Relaxed structures: Fm-3m Al(110) on P-43m Cu3NbS4(110)

11 cells of Al(110) on 3 of Cu3NbS4(110), with [3-3-2] along [1-11]; the film is strained by +1.1% and +1.1% in the plane and −0.6% along its normal. The learned potential PET-MAD placed the film on the substrate, for up to three pairs of terminations. DFT then relaxed up to 6 Å on each side of the interface, with the rest of the substrate held and the rest of the film rigid, and the same atoms of each slab alone.

The interface (Al99Cu45Nb15S60), relaxed in r2SCAN+rVV10:
219
Lattice="5.4478 7.7043 0 -10.8955 7.7043 0 0 0 44.8" pbc="T T F"
S -1.273 4.192 6.623
S -6.721 11.896 6.623
S -1.273 11.896 6.623
Cu -7.93 5.982 7.062
Cu -2.482 5.982 7.062
Cu 2.966 5.982 7.062
Nb -2.711 3.847 8.445
Nb -8.159 11.551 8.445
Nb -2.711 11.551 8.445
S 1.358 2.036 8.513
Cu -5.435 3.937 8.547
Cu 0.012 3.936 8.547
S -4.089 9.74 8.513
S 1.358 9.74 8.513
Cu -5.435 11.641 8.547
S -4.048 5.806 8.619
S 1.399 5.806 8.619
S -4.048 13.51 8.619
S -1.413 3.815 10.365
Cu -8.23 9.633 10.415
Cu -2.782 9.633 10.415
Cu 2.665 9.633 10.415
S -6.861 11.519 10.365
S -1.413 11.519 10.365
Cu -2.681 5.737 10.472
Cu 2.767 5.737 10.472
S -6.837 7.705 10.482
S -1.389 7.705 10.482
S 4.059 7.705 10.482
Cu -2.681 13.441 10.472
Cu 0 0 12.365
S -4.059 5.817 12.365
S 1.389 5.817 12.365
Nb -8.172 7.704 12.365
Cu -5.448 7.704 12.365
Nb -2.724 7.704 12.365
Cu 0 7.704 12.365
Nb 2.724 7.704 12.365
S -9.506 9.592 12.365
S -4.059 9.592 12.365
S 1.389 9.592 12.365
S -4.059 13.521 12.365
Cu -2.724 1.926 14.291
S -1.389 3.852 14.329
Cu -8.172 5.778 14.291
Cu -2.724 5.778 14.291
Cu 2.724 5.778 14.291
S -6.837 7.704 14.252
S -1.389 7.704 14.252
S 4.059 7.704 14.252
Cu -8.172 9.63 14.291
Cu -2.724 9.63 14.291
S -6.837 11.556 14.329
S -1.389 11.556 14.329
S 1.389 1.965 16.217
Cu -5.448 3.852 16.217
Nb -2.724 3.852 16.217
Cu 0 3.852 16.217
Nb 2.724 3.852 16.217
S -4.059 5.74 16.217
S 1.389 5.74 16.217
S -4.059 9.669 16.217
S 1.389 9.669 16.217
Cu -5.448 11.556 16.217
Nb -2.724 11.556 16.217
S -4.059 13.444 16.217
Cu -2.724 1.926 18.143
S -1.389 3.852 18.104
Cu -8.172 5.778 18.143
Cu -2.724 5.778 18.143
Cu 2.724 5.778 18.143
Cu -8.172 9.63 18.143
Cu -2.724 9.63 18.143
S -6.837 11.556 18.104
S -1.389 11.556 18.104
S -6.837 7.704 18.182
S -1.389 7.704 18.182
S 4.059 7.704 18.182
Cu 0 0 20.069
S -4.059 5.817 20.069
S 1.389 5.817 20.069
Nb -8.172 7.704 20.069
Cu -5.448 7.704 20.069
Nb -2.724 7.704 20.069
Cu 0 7.704 20.069
Nb 2.724 7.704 20.069
S -9.506 9.592 20.069
S -4.059 9.592 20.069
S 1.389 9.592 20.069
S -4.059 13.521 20.069
S -1.451 3.894 21.948
S -1.349 7.732 21.931
Cu -8.167 9.672 21.94
Cu -2.6 9.736 21.902
Cu -2.734 1.991 21.979
Cu -2.709 5.799 21.986
Cu 2.715 5.778 22.039
S -6.847 7.709 21.962
S 4.05 7.724 21.961
S -6.92 11.567 22.021
S -1.401 11.68 22.013
Cu -2.785 13.492 22.027
Cu 0.104 3.8 23.541
Cu -5.385 11.268 23.626
Cu -5.345 3.977 23.68
S -3.895 9.572 23.734
S -9.505 9.653 23.749
S -4.29 13.294 23.812
S 1.374 5.707 23.905
S -3.919 5.875 23.928
S 1.437 9.812 23.869
Nb -2.638 3.924 23.991
Nb -8.15 11.471 24.033
Nb -2.729 11.516 23.988
S -6.592 10.286 25.498
S -0.941 3.434 25.585
S -1.09 11.311 25.653
Cu -2.689 6.467 25.854
Cu 2.044 5.807 26.079
Cu -4.523 12.984 26.055
Al 4.322 6.871 26.927
Al 0.329 7.632 26.989
Al -7.167 11.914 27.022
Al -0.171 4.956 27.142
Al -3.65 8.384 27.084
Al 0.736 10.342 27.112
Al -3.134 11.131 27.07
Al -0.708 1.793 27.225
Al -8.071 6.304 27.222
Al -7.625 8.937 27.195
Al -4.213 5.313 27.272
Al -1.954 6.554 28.341
Al 1.528 3.029 28.426
Al 2.058 5.904 28.514
Al -5.825 7.244 28.47
Al -9.832 7.926 28.529
Al 2.5 8.663 28.492
Al -1.453 9.335 28.53
Al -4.933 12.841 28.463
Al -2.42 3.692 28.565
Al -5.378 10.027 28.552
Al -0.984 12.162 28.577
Al 4.264 6.91 29.83
Al 0.275 7.576 29.846
Al -7.148 11.807 29.849
Al -0.21 4.802 29.883
Al -8.121 6.223 29.95
Al -3.645 8.282 29.899
Al -7.614 9.001 29.941
Al 0.787 10.385 29.927
Al -3.183 11.111 29.914
Al -0.683 1.988 29.954
Al -4.131 5.492 29.964
Al 1.541 3.049 31.293
Al -2.415 3.738 31.346
Al 2.046 5.864 31.321
Al -1.907 6.545 31.287
Al -5.89 7.247 31.311
Al -9.863 7.94 31.349
Al 2.52 8.641 31.329
Al -1.437 9.351 31.329
Al -5.395 10.038 31.342
Al -0.946 12.139 31.334
Al -4.936 12.852 31.316
Al -0.693 1.993 32.727
Al -0.197 4.794 32.727
Al -4.159 5.495 32.727
Al -8.121 6.195 32.727
Al 4.26 6.896 32.727
Al 0.298 7.596 32.727
Al -3.664 8.296 32.727
Al -7.626 8.997 32.727
Al 0.793 10.397 32.727
Al -3.169 11.098 32.727
Al -7.131 11.798 32.727
Al 1.534 3.041 34.154
Al -2.428 3.741 34.154
Al 2.03 5.842 34.154
Al -1.932 6.543 34.154
Al -5.894 7.243 34.154
Al -9.856 7.944 34.154
Al 2.525 8.644 34.154
Al -1.437 9.345 34.154
Al -5.399 10.045 34.154
Al -0.942 12.146 34.154
Al -4.904 12.846 34.154
Al -0.693 1.989 35.509
Al -0.198 4.791 35.509
Al -4.16 5.492 35.509
Al -8.121 6.192 35.509
Al 4.26 6.892 35.509
Al 0.298 7.593 35.509
Al -3.664 8.293 35.509
Al -7.626 8.993 35.509
Al 0.793 10.394 35.509
Al -3.169 11.095 35.509
Al -7.131 11.795 35.509
Al 1.534 3.031 36.977
Al -2.428 3.731 36.977
Al 2.03 5.832 36.977
Al -1.933 6.533 36.977
Al -5.895 7.233 36.977
Al -9.857 7.934 36.977
Al 2.525 8.634 36.977
Al -1.437 9.334 36.977
Al -5.399 10.035 36.977
Al -0.942 12.136 36.977
Al -4.904 12.836 36.977
Al -0.695 1.978 38.264
Al -0.199 4.78 38.264
Al -4.161 5.48 38.264
Al -8.123 6.181 38.264
Al 4.258 6.881 38.264
Al 0.296 7.581 38.264
Al -3.666 8.282 38.264
Al -7.628 8.982 38.264
Al 0.791 10.383 38.264
Al -3.171 11.083 38.264
Al -7.133 11.784 38.264

The strained slab of Fm-3m Al(110) alone (Al99), relaxed in r2SCAN+rVV10:
99
Lattice="5.4478 7.7043 0 -10.8955 7.7043 0 0 0 25.6" pbc="T T F"
Al -0.698 2.023 7.177
Al -0.203 4.825 7.177
Al -4.165 5.525 7.177
Al -8.127 6.225 7.177
Al 4.254 6.926 7.177
Al 0.292 7.626 7.177
Al -3.67 8.326 7.177
Al -7.632 9.027 7.177
Al 0.787 10.428 7.177
Al -3.175 11.128 7.177
Al -7.137 11.829 7.177
Al 1.53 3.074 8.517
Al -2.432 3.774 8.517
Al 2.025 5.875 8.517
Al -1.937 6.576 8.517
Al -5.899 7.276 8.517
Al -9.861 7.977 8.517
Al 2.521 8.677 8.517
Al -1.441 9.377 8.517
Al -5.403 10.078 8.517
Al -0.946 12.179 8.517
Al -4.908 12.879 8.517
Al -0.698 2.024 9.957
Al -0.203 4.826 9.957
Al -4.165 5.526 9.957
Al -8.127 6.226 9.957
Al 4.254 6.927 9.957
Al 0.292 7.627 9.957
Al -3.67 8.328 9.957
Al -7.632 9.028 9.957
Al 0.787 10.429 9.957
Al -3.175 11.129 9.957
Al -7.137 11.83 9.957
Al 1.53 3.076 11.366
Al -2.432 3.776 11.366
Al 2.026 5.877 11.366
Al -1.936 6.578 11.366
Al -5.898 7.278 11.366
Al -9.861 7.978 11.366
Al 2.521 8.679 11.366
Al -1.441 9.379 11.366
Al -5.403 10.08 11.366
Al -0.946 12.181 11.366
Al -4.908 12.881 11.366
Al -0.698 2.027 12.794
Al -0.203 4.828 12.794
Al -4.165 5.529 12.794
Al -8.127 6.229 12.794
Al 4.254 6.93 12.794
Al 0.292 7.63 12.794
Al -3.67 8.33 12.794
Al -7.632 9.031 12.794
Al 0.788 10.431 12.794
Al -3.174 11.132 12.794
Al -7.136 11.832 12.794
Al 1.529 3.075 14.22
Al -2.433 3.775 14.22
Al 2.024 5.877 14.22
Al -1.938 6.577 14.22
Al -5.9 7.277 14.22
Al -9.862 7.978 14.22
Al 2.52 8.678 14.22
Al -1.443 9.379 14.22
Al -5.405 10.079 14.22
Al -0.947 12.18 14.22
Al -4.909 12.88 14.22
Al -0.698 2.024 15.575
Al -0.203 4.825 15.575
Al -4.165 5.526 15.575
Al -8.127 6.226 15.575
Al 4.254 6.926 15.575
Al 0.292 7.627 15.575
Al -3.67 8.327 15.575
Al -7.632 9.027 15.575
Al 0.788 10.428 15.575
Al -3.174 11.129 15.575
Al -7.136 11.829 15.575
Al 1.529 3.065 17.044
Al -2.433 3.765 17.044
Al 2.024 5.866 17.044
Al -1.938 6.567 17.044
Al -5.9 7.267 17.044
Al -9.862 7.968 17.044
Al 2.519 8.668 17.044
Al -1.443 9.368 17.044
Al -5.405 10.069 17.044
Al -0.947 12.17 17.044
Al -4.909 12.87 17.044
Al -0.7 2.012 18.331
Al -0.205 4.814 18.331
Al -4.167 5.514 18.331
Al -8.129 6.215 18.331
Al 4.253 6.915 18.331
Al 0.291 7.616 18.331
Al -3.671 8.316 18.331
Al -7.633 9.016 18.331
Al 0.786 10.417 18.331
Al -3.176 11.117 18.331
Al -7.138 11.818 18.331
